Relaxed surfaces of Si33C31 (Pm)

Miller indices refer to the conventional cell with roughly a = 10.7 Å, b = 6.2 Å, c = 10.2 Å, beta = 90.0°. A slab's termination, or an adsorbate's site, needn't be the most stable one. Unless it was free, the lattice is the bulk crystal's, which may come from another functional.

A (100) slab (31 C and 33 Si atoms), relaxed in r2SCAN with the first 32 atoms held:
64
Lattice="6.1983 0 0 0 10.185 0 0 0 22.6875" pbc="T T F"
Si 1.567 2.548 9.576
Si 4.631 2.548 9.576
C 1.554 4.464 9.555
C 4.644 4.464 9.555
Si 1.551 7.648 9.551
Si 4.647 7.648 9.551
C 1.55 9.556 9.551
C 4.649 9.556 9.551
Si 0 0.008 10.442
Si 3.099 0.003 10.441
C 0 1.921 10.443
C 3.099 1.909 10.437
Si 0 5.098 10.442
Si 3.099 5.105 10.441
C 0 7.011 10.438
C 3.099 7.014 10.439
Si 3.099 2.546 12.172
Si 0 2.55 12.226
C 0 4.463 12.23
C 3.099 4.462 12.216
Si 0 7.649 12.223
Si 3.099 7.648 12.22
C 0 9.561 12.229
C 3.099 9.551 12.223
C 1.581 1.915 13.061
C 4.617 1.915 13.061
Si 1.555 5.114 13.1
Si 4.643 5.114 13.1
C 1.551 7.007 13.102
C 4.648 7.007 13.102
Si 1.555 10.18 13.122
Si 4.643 10.18 13.122
C 0 4.373 7.004
C 3.099 4.375 7
C 0 9.469 7.003
C 3.099 9.468 7.001
Si 3.099 2.651 7.138
Si 0 7.744 7.134
Si 3.099 7.743 7.132
Si 0 2.651 7.154
C 1.553 1.842 7.737
C 4.645 1.842 7.737
Si 1.55 5.029 7.708
Si 4.648 5.029 7.708
C 1.55 6.933 7.723
C 4.649 6.933 7.723
Si 1.55 10.125 7.708
Si 4.648 10.125 7.708
Si 1.59 2.504 14.926
Si 4.609 2.504 14.926
C 1.561 4.411 14.904
C 4.637 4.411 14.904
Si 1.544 7.574 14.945
Si 4.655 7.574 14.945
C 1.535 9.48 14.925
C 4.664 9.48 14.925
Si 3.099 0.071 15.545
Si 0 5.177 15.538
Si 3.099 5.219 15.511
Si 0 0.07 15.618
C 3.099 1.791 15.572
C 0 6.907 15.653
C 3.099 6.945 15.667
Si 0 2.079 16.565

A (010) slab (62 C and 66 Si atoms), relaxed in r2SCAN with the first 64 atoms held:
128
Lattice="10.185 0 0 0.0001 10.737 0 0 0 24.5717" pbc="T T F"
Si 2.64 9.721 9.807
C 1.919 2.749 9.935
Si 5.115 2.705 9.948
C 7.011 2.698 9.947
Si 2.548 4.505 9.946
C 1.915 7.991 9.932
C 4.524 9.817 9.933
Si 7.595 9.828 9.946
C 9.477 9.818 9.933
Si 0.001 2.693 9.969
C 4.464 4.484 9.96
Si 7.648 4.48 9.962
C 9.556 4.48 9.964
Si 5.114 8.029 9.958
C 7.007 8.031 9.963
Si 10.18 8.051 9.958
Si 1.886 0.02 11.513
Si 5.075 0.001 11.513
C 6.992 0.002 11.513
Si 9.905 -0.001 11.513
C 4.528 1.84 11.513
Si 7.596 1.82 11.513
C 9.481 1.833 11.513
Si 2.646 2.032 11.513
Si 0.008 5.371 11.513
C 1.921 5.372 11.513
Si 5.098 5.371 11.513
C 7.011 5.367 11.513
Si 2.55 7.155 11.513
C 4.463 7.159 11.513
Si 7.649 7.152 11.513
C 9.561 7.158 11.513
Si 0.001 2.693 13.058
C 1.919 2.749 13.092
Si 5.115 2.705 13.079
C 7.011 2.698 13.079
Si 2.548 4.505 13.081
C 4.464 4.484 13.067
Si 7.648 4.48 13.065
C 9.556 4.48 13.063
C 1.915 7.991 13.095
Si 5.114 8.029 13.069
C 7.007 8.031 13.064
Si 10.18 8.051 13.069
C 4.524 9.817 13.094
Si 7.595 9.828 13.081
C 9.477 9.818 13.094
Si 2.64 9.721 13.22
Si 5.128 0.009 14.613
C 7.005 0.019 14.613
Si 2.551 1.791 14.613
C 4.463 1.789 14.613
Si 7.657 1.796 14.613
C 9.573 1.79 14.613
Si 0.003 5.37 14.613
C 1.909 5.367 14.613
Si 5.105 5.37 14.613
C 7.014 5.368 14.613
Si 2.546 7.101 14.613
C 4.462 7.145 14.613
Si 7.648 7.149 14.613
C 9.551 7.152 14.613
C 1.912 10.727 14.613
Si 10.175 10.723 14.613
C 1.828 2.707 6.933
C 6.92 2.717 6.943
C 4.373 4.427 6.944
C 9.465 4.428 6.947
C 1.827 8.081 6.926
C 6.92 8.086 6.946
C 4.379 9.801 6.924
C 9.463 9.8 6.935
Si 2.632 9.672 7.044
Si 5.184 2.85 7.108
Si 0.094 2.85 7.108
Si 2.636 4.283 7.101
Si 7.729 4.296 7.109
Si 0.091 8.222 7.101
Si 5.185 8.224 7.11
Si 7.73 9.665 7.102
C 1.884 0.015 8.339
Si 2.527 7.127 8.345
Si 5.09 0 8.351
C 6.978 0.03 8.387
Si 2.532 1.783 8.376
C 4.433 1.759 8.409
Si 7.63 1.788 8.377
C 9.533 1.762 8.411
C 1.885 5.385 8.376
Si 5.079 5.369 8.372
C 6.98 5.391 8.402
Si 10.171 5.369 8.374
C 4.43 7.126 8.397
C 9.526 7.13 8.4
Si 7.626 7.15 8.376
Si 10.161 10.73 8.374
C 1.885 2.674 16.187
Si 5.077 2.686 16.174
C 6.973 2.717 16.153
Si 10.17 2.681 16.188
C 4.427 4.444 16.161
C 9.526 4.444 16.166
Si 2.525 4.453 16.194
Si 7.625 4.472 16.19
C 1.887 8.063 16.154
Si 5.077 8.053 16.188
C 6.981 8.079 16.162
Si 10.169 8.052 16.19
Si 2.554 9.832 16.214
C 4.456 9.822 16.153
Si 7.618 9.847 16.188
C 9.525 9.819 16.169
Si 7.708 1.622 17.446
Si 5.179 0.173 17.476
Si 0.088 5.537 17.462
Si 5.179 5.537 17.456
Si 2.634 6.984 17.465
Si 7.727 6.985 17.459
C 6.92 0.034 17.631
Si 10.176 0.118 17.572
Si 2.632 1.698 17.608
C 9.441 1.742 17.587
C 4.392 1.765 17.611
C 1.825 5.4 17.622
C 6.916 5.406 17.62
C 4.371 7.115 17.618
C 9.463 7.117 17.623
Si 1.987 10.427 18.515
